Relaxed structures: Fm-3m SnF3(100) on I-42m Cu2CdSiTe4(001)

1 cell of SnF3(100) on 1 of Cu2CdSiTe4(001), with [01-1] along [100]; the film is strained by −0.3% and −0.3% in the plane and +0.2% along its normal. The learned potential PET-MAD placed the film on the substrate, for up to three pairs of terminations. DFT then relaxed up to 6 Å on each side of the interface, with the rest of the substrate held and the rest of the film rigid, and the same atoms of each slab alone.

The interface (4 Cd, 8 Cu, 30 F, 4 Si, 10 Sn and 16 Te atoms), relaxed in r2SCAN+rVV10:
72
Lattice="6.1193 0 0 0 6.1193 0 0 0 56" pbc="T T F"
Cu 3.054 0.032 6.682
Te 4.938 1.543 6.689
Te 1.202 4.6 6.686
Cd 3.054 3.055 8.226
Si 6.117 0.001 8.321
Te 1.423 1.406 9.895
Te 4.691 4.713 9.89
Cu 3.06 0 11.243
Cu 0 3.06 11.243
Te 4.465 1.655 12.599
Te 1.655 4.465 12.599
Cd 0 0 14.19
Si 3.06 3.06 14.19
Te 1.655 1.655 15.781
Te 4.465 4.465 15.781
Cu 3.06 0 17.137
Cu 0 3.06 17.137
Te 4.714 1.405 18.493
Te 1.405 4.714 18.493
Si 0 0 20.084
Cd 3.06 3.06 20.084
Te 1.405 1.405 21.675
Te 4.714 4.714 21.675
Cu 3.06 0 23.031
Cu 0 3.06 23.031
Te 4.479 1.651 24.376
Te 1.634 4.468 24.391
Si 3.058 3.046 25.955
Cd 6.091 6.109 26.03
Te 1.815 1.527 27.567
Te 4.244 4.598 27.582
Cu 6.065 3.028 27.993
F 4.867 1.267 28.991
F 2.845 5.891 30.519
Sn 1.158 4.061 30.602
F 2.98 2.609 30.719
Sn 4.291 1.095 30.832
F 5.614 5.747 31.132
F 5.727 2.43 31.332
F 3.793 0.99 32.729
F 1.553 4.158 32.779
Sn 4.653 1.106 34.812
F 2.742 2.553 34.816
F 6.101 3.015 34.805
Sn 1.593 4.167 34.811
F 3.203 5.32 34.818
F 0.438 5.775 34.814
F 1.588 4.164 36.797
F 4.657 1.112 37.176
Sn 4.653 1.108 39.161
F 0.144 2.26 39.168
F 3.497 2.716 39.164
Sn 1.593 4.166 39.162
F 5.802 5.613 39.166
F 3.041 6.075 39.155
F 4.648 1.105 41.147
F 1.597 4.172 41.526
Sn 4.653 1.106 43.512
F 2.742 2.553 43.516
F 6.101 3.015 43.505
Sn 1.593 4.167 43.511
F 3.203 5.32 43.518
F 0.438 5.775 43.514
F 1.6 4.179 45.541
F 5.533 1.155 45.605
F 3.643 2.57 47.008
F 3.639 5.863 47.011
Sn 5.003 1.155 47.516
F 0.286 2.572 47.734
Sn 2.054 4.206 47.675
F 0.271 5.845 47.736
F 4.405 1.165 49.329

The strained slab of Fm-3m SnF3(100) alone (30 F and 10 Sn atoms), relaxed in r2SCAN+rVV10:
40
Lattice="6.1193 0 0 0 6.1193 0 0 0 33.6" pbc="T T F"
F 4.848 1.107 6.62
F 2.956 5.757 8.236
F 2.957 2.496 8.303
Sn 1.235 4.118 8.299
Sn 4.359 1.062 8.457
F 5.731 2.461 8.947
F 5.734 5.764 8.886
F 3.861 1.011 10.367
F 1.637 4.17 10.415
Sn 4.723 1.121 12.449
F 0.052 3.03 12.442
Sn 1.663 4.182 12.448
F 2.812 2.568 12.453
F 3.274 5.335 12.455
F 0.508 5.79 12.451
F 1.658 4.179 14.434
F 4.727 1.127 14.812
Sn 4.723 1.123 16.798
F 0.214 2.275 16.805
F 3.567 2.731 16.801
Sn 1.663 4.181 16.799
F 5.872 5.628 16.803
F 3.112 6.09 16.792
F 4.718 1.12 18.784
F 1.667 4.187 19.162
Sn 4.723 1.121 21.149
F 0.052 3.03 21.142
Sn 1.663 4.182 21.148
F 2.812 2.568 21.153
F 3.274 5.335 21.155
F 0.508 5.79 21.151
F 5.603 1.17 23.241
F 1.67 4.194 23.177
F 3.713 2.585 24.645
F 3.709 5.878 24.648
Sn 5.073 1.17 25.153
Sn 2.125 4.221 25.312
F 0.356 2.587 25.371
F 0.341 5.86 25.372
F 4.475 1.18 26.966
